Relaxed crystal structures

SrSnNbN3 (I4mm), relaxed in r2SCAN:
{"group": "I4mm", "cell": {"a": 3.91, "c": 15.458}, "sites": [["Sr", "2a", 0, 0, 0], ["Sn", "2a", 0, 0, 0.257], ["Nb", "2a", 0, 0, 0.6408], ["N", "2a", 0, 0, 0.5202], ["N", "4b", 0, 0.5, 0.1822]]}

SrSnNbN3 (P4/nmm), relaxed in r2SCAN:
{"group": "P4/nmm", "origin": 2, "cell": {"a": 4.012, "c": 12.207}, "sites": [["Sr", "2c", 0.25, 0.25, 0.1075], ["N", "2c", 0.25, 0.25, 0.8961], ["Nb", "2c", 0.25, 0.25, 0.7431], ["N", "4f", 0.75, 0.25, 0.2997], ["Sn", "2c", 0.25, 0.25, 0.3992]]}

SrSnNbN3 (Pcca), relaxed in r2SCAN:
{"group": "Pcca", "cell": {"a": 5.684, "b": 12.164, "c": 5.685}, "sites": [["Sr", "4c", 0, 0.1093, 0.25], ["Sn", "4c", 0, 0.4054, 0.25], ["Nb", "4c", 0, 0.7425, 0.25], ["N", "4c", 0, 0.895, 0.25], ["N", "8f", 0.2088, 0.2957, 0.0414]]}

SrSnNbN3 (Pnma), relaxed in r2SCAN:
{"group": "Pnma", "cell": {"a": 11.162, "b": 3.423, "c": 11.671}, "sites": [["Sr", "4c", 0.4026, 0.25, 0.3928], ["Sn", "4c", -0.0078, 0.25, 0.6237], ["Nb", "4c", 0.255, 0.25, 0.1401], ["N", "4c", 0.124, 0.25, 0.0451], ["N", "4c", 0.4067, 0.25, 0.0479], ["N", "4c", 0.2176, 0.25, 0.7297]]}

SrSnNbN3 (Cc), relaxed in r2SCAN:
{"group": "Cc", "cell": {"a": 10.855, "b": 7.533, "c": 6.066, "beta": 97.65}, "sites": [["Sr", "4a", 0.835, 0.3079, 0.02], ["Sn", "4a", 0.1503, 0.1693, -0.0503], ["Nb", "4a", -0.0648, 0.1307, 0.5311], ["N", "4a", 0.1197, 0.1055, 0.5872], ["N", "4a", 0.8517, 0.3553, 0.4793], ["N", "4a", 0.8753, 0.0131, 0.7786]]}

SrSnNbN3 (P21/m), relaxed in r2SCAN:
{"group": "P2_1/m", "cell": {"a": 5.456, "b": 5.55, "c": 6.995, "beta": 100.65}, "sites": [["Nb", "2e", 0.0674, 0.25, 0.0989], ["N", "2e", 0.2062, 0.25, 0.3609], ["N", "4f", 0.2319, -0.0051, -0.0545], ["Sn", "2e", 0.5023, 0.25, 0.855], ["Sr", "2e", 0.7237, 0.25, 0.4389]]}

SrSnNbN3 (Pbcn), relaxed in r2SCAN:
{"group": "Pbcn", "cell": {"a": 24.269, "b": 5.703, "c": 5.685}, "sites": [["Sr", "8d", 0.0547, 0.2417, 0.0021], ["Sn", "8d", 0.2045, 0.2041, 0.9669], ["Nb", "8d", 0.1294, 0.2656, 0.5031], ["N", "8d", 0.0531, 0.2454, 0.5004], ["N", "8d", 0.1438, 0.4412, 0.8195], ["N", "8d", 0.153, 0.0381, 0.2289]]}

SrSnNbN3 (Pna21), relaxed in r2SCAN:
{"group": "Pbn2_1", "cell": {"a": 10.61, "b": 7.759, "c": 5.318}, "sites": [["Sr", "4a", 0.8387, 0.3766, 0.03], ["Sn", "4a", 0.1459, 0.328, 0.0344], ["Nb", "4a", -0.0111, 0.1306, 0.5431], ["N", "4a", 0.1286, 0.2671, 0.4299], ["N", "4a", 0.8335, 0.2465, 0.4833], ["N", "4a", 1.0088, 0.1122, 0.9125]]}

SrSnNbN3 (P-3m1), relaxed in r2SCAN:
{"group": "P-3m1", "cell": {"a": 3.509, "c": 18.633}, "sites": [["N", "2d", "1/3", "2/3", 0.0585], ["Nb", "2d", "1/3", "2/3", 0.9193], ["N", "2d", "1/3", "2/3", 0.8231], ["Sr", "2c", 0, 0, 0.2563], ["N", "2d", "1/3", "2/3", 0.3502], ["Sn", "2d", "1/3", "2/3", 0.5875]]}

SrSnNbN3 (P2/c), relaxed in r2SCAN:
{"group": "P2/c", "cell": {"a": 12.296, "b": 5.691, "c": 5.686, "beta": 90.79}, "sites": [["Sr", "4g", 0.1079, 0.2431, 0.0054], ["Sn", "4g", 0.4037, 0.2131, -0.0186], ["Nb", "4g", 0.2553, 0.2627, 0.5101], ["N", "4g", 0.1047, 0.2426, 0.5031], ["N", "4g", 0.2833, 0.445, 0.8241], ["N", "4g", 0.3037, 0.0361, 0.2385]]}

SrSnNbN3 (P21/m), relaxed in r2SCAN:
{"group": "P2_1/m", "cell": {"a": 4.018, "b": 4.008, "c": 12.209, "beta": 89.36}, "sites": [["Sr", "2e", 0.2453, 0.25, 0.1075], ["N", "2e", 0.7494, 0.75, 0.1039], ["Nb", "2e", 0.743, 0.75, 0.2569], ["N", "2e", 0.7605, 0.25, 0.2997], ["N", "2e", 0.2503, 0.75, 0.2996], ["Sn", "2e", 0.2453, 0.25, 0.3992]]}

CaSnNbN3 (Cc), no spin, relaxed in r2SCAN:
{"group": "Cc", "cell": {"a": 10.533, "b": 7.359, "c": 5.993, "beta": 94.14}, "sites": [["Ca", "4a", 0.835, 0.3397, 0.02], ["Sn", "4a", 0.1413, 0.1807, -0.0707], ["Nb", "4a", -0.0739, 0.1245, 0.5241], ["N", "4a", 0.1137, 0.1022, 0.5647], ["N", "4a", 0.8494, 0.3508, 0.4224], ["N", "4a", 0.8702, 0.0653, 0.8173]]}

CaSnNbN3 (Pbcn), no spin, relaxed in r2SCAN:
{"group": "Pbcn", "cell": {"a": 23.767, "b": 5.638, "c": 5.62}, "sites": [["Ca", "8d", 0.0524, 0.2315, 0.0046], ["Sn", "8d", 0.2032, 0.2047, 0.9639], ["Nb", "8d", 0.1245, 0.2645, 0.5056], ["N", "8d", 0.0473, 0.2289, 0.4971], ["N", "8d", 0.1375, 0.4338, 0.8291], ["N", "8d", 0.1511, 0.0422, 0.2275]]}

SrSnNbN3 (P21/c), relaxed in r2SCAN:
{"group": "P2_1/c", "cell": {"a": 12.108, "b": 5.704, "c": 5.692, "beta": 90.73}, "sites": [["Sr", "4e", 0.1095, 0.0117, 0.2548], ["Sn", "4e", 0.4094, 0.0466, 0.2273], ["Nb", "4e", 0.259, 0.5167, 0.2602], ["N", "4e", 0.1062, 0.0051, 0.7531], ["N", "4e", 0.2874, 0.6906, 0.5775], ["N", "4e", 0.3066, 0.2119, 0.4874]]}

SrSnNbN3 (P21/c), relaxed in r2SCAN+rVV10:
{"group": "P2_1/c", "cell": {"a": 11.973, "b": 5.69, "c": 5.677, "beta": 90.75}, "sites": [["Sr", "4e", 0.1102, 0.0117, 0.2549], ["Sn", "4e", 0.4127, 0.0466, 0.2275], ["Nb", "4e", 0.2613, 0.5166, 0.2602], ["N", "4e", 0.1066, 0.0046, 0.7531], ["N", "4e", 0.29, 0.6903, 0.5774], ["N", "4e", 0.3087, 0.2119, 0.4865]]}
